Relaxed structures from a DFT study of interstitial H in amorphous In-Ga-Zn oxide (In:Ga:Zn = 1:3:2)

They can include metastable forms and reference structures, such as a clean host or a free molecule. Learned potentials proposed many of the starting structures, and made any amorphous part.

A periodic cell (Ga36HIn12O96Zn24, charge -1), relaxed in HSE06:
169
Lattice="12.9295 0 0 0 12.9295 0 0 0 12.9295" pbc="T T T"
Ga 4.053 6.589 0.026
Ga 1.065 7.79 0.086
O 1.776 11.446 0.141
O 6.745 1.945 0.534
O 2.038 2.026 0.547
O 5.482 7.584 0.625
Ga 3.835 1.987 0.668
O 0.352 6.287 0.846
O 4.687 10.494 0.77
In 8.408 3.353 0.947
O 4.23 0.191 0.956
O 6.065 5.035 1.006
Ga 7.193 6.548 1.146
O 3.211 5.624 1.338
In 11.276 6.174 1.334
Ga 10.981 9.788 1.426
O 1.516 8.759 1.624
Ga 1.33 10.608 1.733
O 7.239 12.192 1.738
O 10.353 12.51 1.679
O 0.281 0.606 1.766
O 8.614 5.11 2
Zn 1.417 5.247 2.13
O 10.743 8.02 2.072
O 12.421 10.789 2.066
Ga 6.856 1.073 2.151
Ga 1.312 2.035 2.249
O 4.18 3.016 2.163
Ga 4.653 4.792 2.158
O 9.282 10.021 2.172
O 8.476 1.868 2.495
In 4.969 11.693 2.521
Ga 8.889 11.746 2.502
O 7.403 7.687 2.58
O 0.598 3.61 2.716
Ga 11.921 12.671 2.688
O 2.658 11.404 2.802
Ga 9.067 8.348 3.114
O 11.231 5.215 3.158
Ga 2.193 8.046 3.25
O 3.936 8.5 3.408
O 5.615 0.708 3.478
H 6.521 3.422 3.52
Zn 5.619 7.621 3.524
O 4.98 5.747 3.647
O 2.295 1.359 3.719
Ga 9.288 5.021 3.708
O 11.246 1.281 3.751
Zn 11.917 3.41 3.827
O 1.548 6.408 3.805
Zn 4.093 2.066 3.876
Ga 1.87 12.519 4.036
Ga 9.407 1.516 4.068
O 9.119 12.442 4.168
O 9.492 6.833 4.285
O 5.448 10.743 4.265
O 0.034 12.397 4.316
O 1.602 9.351 4.41
O 9.878 3.421 4.504
Zn 11.478 6.521 4.611
O 8.955 9.417 4.7
In 5.962 4.455 4.901
In 3.616 9.936 4.965
Zn 7 9.901 5.136
O 8.003 4.951 5.313
O 6.47 8.015 5.287
Zn 6.254 1.231 5.381
O 8.119 1.7 5.447
Ga 12.15 0.776 5.457
O 4.868 2.7 5.541
O 2.777 11.895 5.524
O 12.484 2.676 5.643
Ga 1.453 5.803 5.565
Zn 8.002 6.904 5.639
O 12.583 5.335 5.761
O 11.649 8.065 5.804
Zn 0.419 9.038 5.802
Ga 9.462 11.753 5.866
Ga 8.591 3.341 6.149
O 2.378 4.353 6.149
Ga 10 8.863 6.123
O 10.617 0.217 6.337
O 7.733 11.257 6.373
O 5.366 5.463 6.649
Zn 5.235 7.483 6.746
O 3.857 8.82 6.668
O 0.632 0.598 6.772
In 1.374 2.608 6.791
O 1.244 7.257 6.789
O 10.463 10.488 6.8
Ga 11.683 3.96 6.868
Ga 1.565 11.945 6.92
Zn 4.077 3.893 7.1
O 8.989 7.719 7.122
O 0.51 10.48 7.089
O 5.943 0.56 7.22
O 10.065 3.019 7.281
O 10.762 5.44 7.55
In 12.267 6.805 7.645
Zn 4.044 0.523 7.746
O 7.472 3.487 7.713
Ga 7.041 12.087 7.817
Zn 9.977 1.194 7.865
O 3.067 2.206 7.891
Zn 2.529 8.254 7.911
O 0.064 3.518 8.181
Zn 6.435 5.135 8.32
O 2.766 12.085 8.297
O 6.27 7.676 8.379
In 11.851 10.48 8.433
Zn 6.5 2.035 8.588
Zn 9.409 4.526 8.57
O 8.502 12.903 8.585
Ga 8.099 7.598 8.708
O 12.004 8.462 8.851
O 4.822 4.172 9.019
O 5.983 11.151 9
O 8.097 5.829 9.32
O 3.304 7 9.327
O 2.306 9.441 9.528
O 10.757 0.922 9.618
O 4.774 0.958 9.616
Zn 6.181 9.243 9.568
O 12.811 6.049 9.712
Ga 0.444 4.315 9.819
Ga 2.073 11.256 9.805
Ga 3.701 5.335 9.913
O 8.109 8.965 9.899
O 0.252 11.558 9.861
O 10.53 10.923 9.954
In 3.169 2.251 10.105
O 2.266 4.158 10.126
Ga 9.547 12.445 10.06
Ga 5.058 12.155 10.203
In 12.683 0.881 10.264
O 9.97 3.957 10.348
O 7.149 1.907 10.383
Ga 12.052 7.593 10.502
Ga 3.312 8.363 10.588
O 1.72 0.924 10.746
O 10.294 7.353 10.914
Zn 8.736 2.6 10.986
O 12.657 3.069 11.015
O 3.5 11.575 10.984
O 4.954 9.048 11.061
In 9.05 5.714 11.333
O 4.57 5.564 11.518
Zn 11.888 10.967 11.467
In 9.047 8.886 11.748
Ga 6.109 1.415 11.776
Ga 11.122 3.566 11.792
O 0.028 8.545 11.756
O 5.928 12.527 11.775
O 8.938 12.697 11.754
O 4.575 2.532 11.949
O 7.771 4.134 12.013
Zn 5.858 4.287 12.098
O 12.128 12.875 12.071
O 2.734 7.652 12.201
O 7.376 9.879 12.57
O 10.653 9.957 12.587
Zn 7.511 11.763 12.649
O 9.968 2.361 12.656
O 10.65 5.048 12.724
O 8.237 7.077 12.671
Zn 1.011 0.382 12.83
Ga 5.694 9.226 12.773
Ga 3.591 11.7 12.831
Zn 10.414 0.432 12.881

A periodic cell (Ga36HIn12O96Zn24, charge +1), relaxed in r2SCAN:
169
Lattice="12.9295 0 0 0 12.9295 0 0 0 12.9295" pbc="T T T"
Ga 4.053 6.636 0.072
Ga 1.02 7.749 0.135
O 1.77 11.452 0.123
O 6.768 1.889 0.44
O 2.135 2.009 0.507
Ga 3.948 1.954 0.616
O 5.534 7.556 0.659
O 4.659 10.442 0.78
In 8.335 3.377 0.89
O 0.349 6.23 0.927
O 4.269 0.158 0.953
O 6.244 4.938 1.012
Ga 7.248 6.562 1.133
O 3.323 5.608 1.41
In 11.196 6.139 1.353
Ga 11.004 9.758 1.417
O 0.201 0.683 1.649
H 0.05 3.686 1.681
O 1.491 8.752 1.662
Ga 1.319 10.614 1.714
O 7.243 12.146 1.704
O 10.302 12.568 1.656
O 8.799 5.144 1.913
O 12.41 10.825 2.036
Ga 6.838 1.016 2.063
O 4.348 2.954 2.127
Ga 4.79 4.733 2.127
O 10.789 8.002 2.124
Ga 1.419 1.899 2.179
Zn 1.55 5.405 2.187
O 9.305 9.992 2.164
O 0.593 3.586 2.478
In 4.984 11.643 2.518
Ga 8.888 11.71 2.482
O 8.31 2.006 2.57
O 7.435 7.64 2.619
Ga 11.895 12.701 2.622
O 2.643 11.42 2.791
Ga 9.099 8.328 3.123
O 11.303 5.121 3.171
Ga 2.2 8.088 3.29
O 5.628 0.657 3.439
O 3.965 8.43 3.492
O 5.22 5.6 3.64
Zn 5.654 7.567 3.552
O 11.199 1.334 3.705
O 2.279 1.377 3.723
Ga 9.271 5.002 3.685
Zn 4.118 1.995 3.817
Zn 11.772 3.34 3.878
O 1.6 6.417 3.855
Ga 9.342 1.495 4.055
O 9.107 12.438 4.144
Ga 1.862 12.495 4.059
O 9.527 6.773 4.298
O 5.465 10.721 4.284
O 0.014 12.451 4.252
O 1.623 9.399 4.443
O 9.81 3.435 4.557
Zn 11.497 6.473 4.63
O 8.939 9.367 4.702
In 3.643 9.949 5.02
Zn 7.003 9.852 5.135
O 7.852 4.92 5.174
Zn 6.264 1.116 5.333
In 5.802 4.553 5.275
O 6.44 7.965 5.343
Ga 12.119 0.764 5.442
O 4.983 2.681 5.368
O 8.096 1.668 5.46
O 2.79 11.937 5.546
O 12.448 2.673 5.619
Ga 1.486 5.817 5.621
Zn 8.015 6.888 5.617
O 12.624 5.32 5.775
O 11.657 8.056 5.793
Zn 0.412 9.041 5.805
Ga 9.431 11.767 5.869
Ga 8.492 3.349 6.133
O 2.389 4.322 6.144
Ga 10.007 8.858 6.129
O 10.579 0.251 6.317
O 7.702 11.243 6.335
O 0.603 0.588 6.755
In 1.35 2.583 6.788
O 1.276 7.28 6.804
Zn 5.193 7.601 6.846
O 3.85 8.945 6.796
O 10.453 10.499 6.784
Ga 11.639 3.952 6.855
O 5.074 5.594 6.871
Ga 1.557 11.941 6.939
O 8.977 7.706 7.114
O 0.502 10.479 7.085
O 5.899 0.531 7.173
O 9.944 3.069 7.317
Zn 3.91 4.008 7.362
O 10.734 5.475 7.445
O 7.152 3.572 7.483
In 12.275 6.813 7.635
Zn 4.027 0.51 7.732
Zn 9.902 1.217 7.845
Ga 6.998 12.057 7.79
O 3.078 2.227 7.886
Zn 2.478 8.317 7.973
O 0.003 3.469 8.176
O 2.738 12.117 8.323
Zn 6.348 5.261 8.449
In 11.828 10.489 8.434
Zn 6.416 2.08 8.497
O 6.265 7.582 8.458
O 8.484 12.86 8.524
Zn 9.467 4.618 8.567
Ga 8.128 7.607 8.723
O 12.056 8.474 8.849
O 5.935 11.104 8.958
O 4.806 4.181 9.175
O 8.105 5.81 9.304
O 3.249 7.028 9.387
O 4.783 0.955 9.598
O 10.687 0.953 9.603
Zn 6.143 9.215 9.586
O 2.241 9.475 9.589
O 12.762 6.019 9.682
Ga 0.408 4.292 9.805
Ga 2.035 11.306 9.841
O 8.074 9.015 9.866
O 0.204 11.589 9.851
Ga 3.641 5.373 10.005
O 10.482 10.906 9.963
Ga 9.502 12.44 10.026
In 3.176 2.245 10.136
O 2.231 4.152 10.11
In 12.644 0.897 10.21
O 7.186 1.917 10.246
Ga 5.044 12.13 10.169
O 10.011 3.955 10.301
Ga 12.034 7.575 10.49
Ga 3.259 8.4 10.645
O 1.706 0.886 10.738
O 10.234 7.386 10.75
Zn 8.777 2.577 10.891
O 12.678 3.03 11.023
O 3.496 11.575 10.986
O 4.936 9.027 11.092
In 9.081 5.721 11.313
Zn 11.841 11.013 11.462
Ga 6.155 1.403 11.644
O 4.54 5.567 11.598
In 9.062 8.925 11.695
O 5.939 12.515 11.726
O 8.904 12.738 11.723
Ga 11.128 3.553 11.761
O 12.904 8.47 11.804
O 4.621 2.535 11.893
O 7.781 4.125 11.911
Zn 5.884 4.305 12.022
O 12.097 12.902 12.041
O 2.71 7.663 12.27
O 9.952 2.393 12.648
O 10.774 5.121 12.603
O 7.388 9.872 12.579
O 10.665 9.962 12.582
Zn 7.514 11.757 12.611
Zn 1.017 0.377 12.727
O 8.313 7.096 12.68
Zn 10.387 0.459 12.844
Ga 5.713 9.213 12.786
Ga 3.599 11.681 12.827

A periodic cell (Ga36HIn12O96Zn24, charge +1), relaxed in HSE06:
169
Lattice="12.9295 0 0 0 12.9295 0 0 0 12.9295" pbc="T T T"
Ga 4.066 6.631 0.068
Ga 1.05 7.765 0.12
O 1.782 11.458 0.134
O 6.766 1.891 0.453
O 2.128 2.002 0.522
Ga 3.935 1.953 0.62
O 5.522 7.571 0.665
O 4.674 10.46 0.779
In 8.361 3.347 0.89
O 0.366 6.245 0.9
O 4.268 0.16 0.952
O 6.171 4.971 0.988
Ga 7.237 6.537 1.145
In 11.251 6.166 1.34
O 3.304 5.619 1.399
Ga 11.002 9.766 1.413
O 0.194 0.691 1.657
H 0.036 3.672 1.688
O 1.498 8.754 1.657
Ga 1.323 10.614 1.713
O 7.258 12.145 1.705
O 10.313 12.561 1.665
O 8.678 5.103 1.94
O 12.415 10.82 2.031
Ga 6.846 1.004 2.064
O 4.322 2.963 2.125
Ga 4.756 4.74 2.123
O 10.774 8.003 2.096
Ga 1.414 1.898 2.189
Zn 1.541 5.402 2.178
O 9.32 10.001 2.182
O 0.586 3.584 2.475
In 4.971 11.647 2.519
Ga 8.896 11.716 2.49
O 8.328 1.977 2.559
O 7.433 7.647 2.605
Ga 11.9 12.7 2.626
O 2.638 11.423 2.79
O 11.27 5.125 3.134
Ga 9.091 8.329 3.112
Ga 2.195 8.086 3.288
O 5.632 0.655 3.434
Zn 5.648 7.575 3.541
O 3.953 8.431 3.492
O 5.209 5.604 3.627
O 11.201 1.336 3.715
O 2.284 1.367 3.717
Ga 9.251 5 3.669
Zn 4.124 1.995 3.808
O 1.598 6.415 3.849
Zn 11.762 3.356 3.888
Ga 9.348 1.496 4.054
Ga 1.861 12.492 4.06
O 9.115 12.437 4.152
O 0.014 12.455 4.247
O 9.515 6.766 4.279
O 5.445 10.717 4.272
O 1.618 9.387 4.441
O 9.803 3.445 4.544
Zn 11.467 6.468 4.631
O 8.931 9.348 4.702
In 3.634 9.936 5.014
Zn 6.998 9.865 5.133
In 5.804 4.571 5.245
O 7.847 4.918 5.187
Zn 6.271 1.137 5.34
O 5.002 2.704 5.346
O 6.438 7.972 5.331
Ga 12.125 0.771 5.436
O 8.106 1.679 5.454
O 2.777 11.912 5.539
O 12.452 2.674 5.625
Ga 1.459 5.811 5.61
Zn 8.016 6.901 5.604
O 12.604 5.306 5.736
O 11.646 8.054 5.798
Zn 0.395 9.052 5.797
Ga 9.44 11.772 5.876
Ga 8.5 3.354 6.134
O 2.371 4.327 6.143
Ga 10.001 8.861 6.13
O 10.595 0.247 6.319
O 7.712 11.251 6.342
O 0.625 0.597 6.727
In 1.348 2.59 6.795
O 1.253 7.262 6.805
Zn 5.212 7.601 6.844
O 3.836 8.915 6.767
O 10.454 10.497 6.78
Ga 11.653 3.962 6.857
O 5.106 5.582 6.859
Ga 1.554 11.941 6.935
O 8.977 7.704 7.111
O 0.487 10.49 7.08
O 5.903 0.535 7.179
O 9.962 3.086 7.305
Zn 3.908 4.019 7.348
O 7.199 3.556 7.518
O 10.769 5.481 7.473
In 12.276 6.83 7.649
Zn 4.025 0.515 7.74
Zn 9.929 1.229 7.838
Ga 7.01 12.069 7.793
O 3.073 2.232 7.88
Zn 2.49 8.283 7.966
O 0.02 3.492 8.17
O 2.736 12.109 8.315
Zn 6.366 5.226 8.441
In 11.832 10.485 8.431
Zn 6.441 2.064 8.509
O 6.275 7.616 8.454
O 8.49 12.883 8.524
Zn 9.483 4.624 8.578
Ga 8.123 7.603 8.717
O 12.027 8.474 8.861
O 5.959 11.125 8.975
O 4.797 4.189 9.159
O 8.112 5.816 9.31
O 3.26 7.019 9.386
O 4.767 0.954 9.601
O 10.715 0.951 9.59
Zn 6.181 9.232 9.604
O 2.263 9.46 9.58
O 12.78 6.03 9.69
Ga 0.413 4.3 9.808
Ga 2.044 11.28 9.825
O 0.222 11.585 9.843
O 8.111 8.987 9.883
O 10.501 10.932 9.938
Ga 3.641 5.367 10.006
Ga 9.516 12.455 10.015
In 3.169 2.246 10.126
O 2.234 4.148 10.112
In 12.648 0.886 10.226
Ga 5.042 12.137 10.174
O 7.174 1.916 10.273
O 9.996 3.969 10.325
Ga 12.042 7.576 10.501
Ga 3.285 8.393 10.635
O 1.694 0.924 10.74
O 10.265 7.356 10.838
Zn 8.758 2.592 10.915
O 12.659 3.05 11.017
O 3.491 11.581 10.983
O 4.947 9.037 11.092
In 9.068 5.713 11.334
Zn 11.833 11.005 11.452
O 4.538 5.568 11.589
Ga 6.146 1.4 11.666
In 9.056 8.89 11.726
O 5.935 12.517 11.729
O 8.916 12.721 11.712
Ga 11.118 3.558 11.771
O 12.922 8.477 11.8
O 4.612 2.525 11.9
O 7.776 4.123 11.941
Zn 5.87 4.293 12.039
O 12.101 12.891 12.04
O 2.731 7.668 12.26
O 9.952 2.377 12.643
O 7.388 9.866 12.571
O 10.655 9.95 12.58
Zn 7.515 11.751 12.603
Zn 1.016 0.374 12.738
O 10.717 5.073 12.682
O 8.279 7.078 12.678
Zn 10.387 0.443 12.844
Ga 5.714 9.214 12.791
Ga 3.605 11.683 12.824

A periodic cell (Ga36HIn12O96Zn24, charge +1), relaxed in r2SCAN:
169
Lattice="12.9295 0 0 0 12.9295 0 0 0 12.9295" pbc="T T T"
Ga 4.041 6.604 0.085
Ga 1.095 7.939 0.149
O 1.772 11.495 0.127
O 6.76 1.955 0.425
O 2.042 2.059 0.519
O 11.484 4.285 0.452
Ga 3.842 1.983 0.608
O 5.513 7.574 0.63
O 4.682 10.488 0.74
O 4.247 0.197 0.927
In 8.367 3.352 0.874
O 0.391 6.437 0.874
H 12.18 3.924 1.042
O 6.077 4.989 1.025
In 11.249 6.334 1.075
Ga 7.191 6.5 1.234
O 3.228 5.664 1.44
Ga 11.011 9.828 1.494
O 7.205 12.163 1.645
O 10.312 12.5 1.618
O 0.253 0.627 1.706
O 1.575 8.87 1.686
Ga 1.342 10.71 1.747
O 8.627 5.119 1.915
Ga 6.814 1.037 2.029
O 9.193 9.985 2.026
O 4.298 2.968 2.114
Zn 1.377 5.338 2.131
O 12.427 10.848 2.1
Ga 1.271 2.054 2.207
Ga 4.657 4.76 2.178
O 10.804 8.083 2.178
Ga 8.848 11.717 2.437
O 8.347 1.955 2.504
O 0.501 3.655 2.546
In 4.948 11.67 2.517
O 7.378 7.672 2.649
Ga 11.889 12.705 2.648
O 2.678 11.462 2.838
O 11.226 5.361 3.001
Ga 9.068 8.349 3.095
Ga 2.195 8.092 3.294
O 5.614 0.685 3.406
O 3.955 8.451 3.523
Ga 9.371 5.057 3.598
Zn 5.62 7.571 3.586
O 11.19 1.236 3.711
O 2.228 1.427 3.728
O 5.174 5.605 3.684
Zn 4.06 2.01 3.795
O 1.523 6.453 3.817
Zn 11.969 3.643 3.865
Ga 9.386 1.509 3.996
O 9.047 12.407 4.108
Ga 1.86 12.563 4.074
O 9.473 6.829 4.288
O 5.457 10.748 4.288
O 0.028 12.415 4.305
O 9.917 3.49 4.481
Zn 11.514 6.619 4.474
O 1.633 9.393 4.483
O 8.974 9.444 4.653
In 3.636 9.972 5.043
Zn 6.994 9.851 5.11
O 7.874 4.898 5.179
Zn 6.277 1.163 5.287
O 4.949 2.685 5.342
In 5.828 4.524 5.271
Ga 12.082 0.752 5.426
O 8.127 1.695 5.365
O 6.446 7.972 5.356
O 12.531 5.225 5.507
O 12.431 2.635 5.591
Ga 1.382 5.79 5.552
Zn 7.989 6.848 5.583
O 2.751 11.956 5.585
O 11.65 8.039 5.826
Zn 0.372 9.054 5.784
Ga 9.444 11.702 5.796
Ga 8.534 3.348 6.079
O 2.347 4.343 6.109
Ga 9.983 8.834 6.089
O 10.534 0.211 6.296
O 7.745 11.164 6.363
In 1.321 2.555 6.722
O 0.514 0.559 6.828
Ga 11.655 3.99 6.754
O 1.195 7.213 6.821
O 3.887 8.919 6.809
O 10.448 10.456 6.788
O 5.176 5.575 6.924
Zn 5.233 7.558 6.86
Ga 1.475 11.913 6.951
O 5.854 0.438 7.063
O 8.97 7.675 7.073
O 0.468 10.404 7.157
O 9.954 3.103 7.309
Zn 3.857 4.003 7.299
O 7.099 3.352 7.365
O 10.819 5.491 7.492
Zn 3.973 0.469 7.618
Ga 7.002 12.052 7.731
Zn 9.899 1.21 7.797
O 3.044 2.191 7.803
In 12.258 6.886 7.767
Zn 2.475 8.263 7.911
O 0.037 3.58 8.076
O 2.709 12.083 8.305
Zn 6.368 4.872 8.412
O 6.386 7.904 8.429
O 8.381 0.044 8.55
Zn 6.454 1.886 8.459
In 11.764 10.409 8.484
Zn 9.607 4.579 8.625
Ga 8.129 7.469 8.662
O 5.988 11.155 8.997
O 4.698 4.097 9.138
O 8.021 5.614 9.117
O 11.772 8.396 9.1
O 3.264 7.003 9.339
O 4.79 0.967 9.486
Zn 5.837 9.316 9.458
O 2.237 9.447 9.52
O 10.686 0.96 9.553
Ga 0.398 4.287 9.754
O 12.819 6.047 9.76
Ga 2.026 11.272 9.822
O 0.187 11.54 9.852
Ga 3.611 5.346 9.99
O 10.415 10.932 9.969
Ga 9.474 12.497 10.013
In 3.171 2.246 10.057
O 2.2 4.138 10.111
Ga 5.014 12.193 10.147
In 12.66 0.83 10.156
O 8.877 7.902 10.248
O 7.129 2.086 10.259
O 10.06 4.234 10.515
Ga 3.186 8.358 10.616
O 1.726 0.867 10.699
Ga 12.111 7.51 10.742
O 12.621 2.95 10.848
Zn 8.691 2.821 10.874
O 4.864 9.013 11.047
O 3.498 11.555 10.958
In 8.913 5.961 11.221
Zn 11.887 10.978 11.45
O 4.515 5.57 11.57
Ga 6.135 1.471 11.651
O 0.166 8.698 11.726
O 5.902 12.594 11.696
O 8.868 12.684 11.715
Ga 11.175 3.419 11.796
O 4.569 2.543 11.884
O 10.825 6.832 11.931
O 7.76 4.299 11.959
In 9.082 8.911 12.043
O 12.089 12.907 12.022
Zn 5.828 4.298 12.09
O 2.741 7.68 12.265
O 7.282 9.897 12.279
O 9.82 2.33 12.495
O 10.747 9.942 12.624
Zn 7.433 11.777 12.582
Ga 5.648 9.203 12.734
Zn 0.992 0.425 12.756
Zn 10.349 0.407 12.809
Ga 3.593 11.72 12.802
O 8.331 7.114 12.874

A periodic cell (Ga36HIn12O96Zn24, charge +1), relaxed in HSE06:
169
Lattice="12.9295 0 0 0 12.9295 0 0 0 12.9295" pbc="T T T"
Ga 4.057 6.602 0.089
O 1.774 11.497 0.138
Ga 1.117 7.928 0.155
O 6.756 1.955 0.432
O 11.5 4.296 0.439
O 2.041 2.046 0.532
Ga 3.836 1.979 0.611
O 5.517 7.587 0.623
O 4.685 10.5 0.741
O 4.247 0.195 0.923
In 8.364 3.337 0.878
O 0.403 6.437 0.885
H 12.182 3.925 1.03
O 6.045 5.018 1.01
In 11.276 6.342 1.065
Ga 7.191 6.494 1.233
O 3.231 5.667 1.437
Ga 11.005 9.826 1.485
O 7.223 12.161 1.642
O 10.316 12.498 1.623
O 0.233 0.639 1.706
O 1.577 8.865 1.691
Ga 1.339 10.701 1.747
O 8.575 5.083 1.931
Ga 6.818 1.021 2.027
O 9.205 9.992 2.044
O 4.294 2.973 2.106
Zn 1.384 5.33 2.137
O 12.424 10.84 2.09
Ga 1.266 2.047 2.213
Ga 4.65 4.761 2.175
O 10.789 8.079 2.153
Ga 8.856 11.72 2.445
O 8.352 1.936 2.494
O 0.504 3.649 2.549
In 4.93 11.668 2.52
O 7.383 7.67 2.639
Ga 11.889 12.702 2.65
O 2.67 11.462 2.831
O 11.209 5.368 2.978
Ga 9.067 8.346 3.091
Ga 2.196 8.088 3.299
O 5.617 0.672 3.397
O 3.95 8.446 3.528
Ga 9.367 5.052 3.583
Zn 5.62 7.57 3.586
O 11.185 1.221 3.722
O 2.239 1.411 3.714
O 5.179 5.6 3.674
Zn 4.07 2.005 3.781
O 1.538 6.448 3.824
Zn 11.976 3.666 3.873
Ga 9.388 1.514 3.991
O 9.052 12.401 4.116
Ga 1.86 12.555 4.073
O 9.469 6.818 4.276
O 5.439 10.737 4.277
O 0.029 12.415 4.295
O 9.911 3.493 4.465
Zn 11.495 6.614 4.477
O 1.634 9.378 4.49
O 8.969 9.422 4.656
In 3.633 9.954 5.043
Zn 6.994 9.861 5.109
O 7.868 4.894 5.193
Zn 6.282 1.174 5.292
O 4.972 2.699 5.314
In 5.83 4.536 5.256
Ga 12.087 0.752 5.419
O 8.135 1.701 5.358
O 6.453 7.974 5.351
O 12.521 5.209 5.475
O 12.433 2.632 5.598
Ga 1.367 5.786 5.552
Zn 8 6.853 5.581
O 2.742 11.928 5.576
O 11.644 8.04 5.828
Zn 0.358 9.069 5.782
Ga 9.45 11.71 5.806
Ga 8.534 3.349 6.077
O 2.33 4.343 6.117
Ga 9.981 8.836 6.093
O 10.55 0.204 6.304
O 7.75 11.174 6.369
In 1.317 2.558 6.73
O 0.541 0.564 6.794
Ga 11.665 3.992 6.752
O 1.178 7.196 6.829
O 3.878 8.895 6.795
O 10.447 10.454 6.79
O 5.187 5.57 6.908
Zn 5.255 7.565 6.862
Ga 1.478 11.912 6.946
O 5.856 0.442 7.072
O 8.977 7.675 7.08
O 0.454 10.418 7.156
O 9.962 3.119 7.296
Zn 3.846 4.022 7.303
O 7.125 3.34 7.386
O 10.85 5.495 7.499
Zn 3.971 0.48 7.636
Ga 7.004 12.058 7.735
Zn 9.915 1.223 7.79
O 3.037 2.2 7.805
In 12.26 6.899 7.785
Zn 2.483 8.237 7.915
O 0.047 3.591 8.069
O 2.704 12.081 8.302
Zn 6.375 4.863 8.398
O 6.407 7.935 8.428
Zn 6.473 1.877 8.473
In 11.767 10.406 8.485
O 8.379 0.057 8.55
Zn 9.618 4.595 8.62
Ga 8.136 7.472 8.669
O 5.986 11.174 9.002
O 4.694 4.117 9.132
O 8.025 5.624 9.117
O 11.779 8.399 9.112
O 3.263 6.998 9.355
O 10.705 0.95 9.538
O 4.774 0.971 9.496
Zn 5.85 9.332 9.471
O 2.246 9.439 9.523
Ga 0.401 4.288 9.75
O 12.822 6.045 9.762
Ga 2.023 11.257 9.812
O 0.19 11.54 9.85
O 10.418 10.947 9.947
Ga 3.609 5.343 10.002
Ga 9.48 12.509 10.002
In 3.159 2.247 10.054
O 2.201 4.134 10.113
In 12.657 0.828 10.171
Ga 5.003 12.2 10.153
O 7.118 2.089 10.281
O 8.872 7.897 10.262
O 10.041 4.236 10.515
Ga 3.193 8.356 10.622
O 1.71 0.897 10.694
O 12.598 2.961 10.83
Ga 12.113 7.498 10.751
Zn 8.674 2.833 10.9
O 4.862 9.027 11.048
O 3.485 11.569 10.959
In 8.912 5.959 11.225
Zn 11.85 10.993 11.441
O 4.513 5.571 11.572
Ga 6.121 1.469 11.663
O 0.17 8.665 11.742
O 5.903 12.595 11.692
O 8.882 12.681 11.705
Ga 11.168 3.437 11.79
O 4.561 2.537 11.89
O 10.831 6.802 11.928
O 7.76 4.308 11.979
O 12.081 12.909 12.02
Zn 5.821 4.294 12.095
In 9.063 8.896 12.056
O 2.76 7.683 12.272
O 7.282 9.895 12.282
O 9.823 2.347 12.506
O 10.731 9.92 12.616
Zn 7.439 11.779 12.574
Ga 5.643 9.213 12.735
Zn 0.984 0.42 12.768
Zn 10.343 0.417 12.817
Ga 3.588 11.721 12.804
O 8.337 7.101 12.876
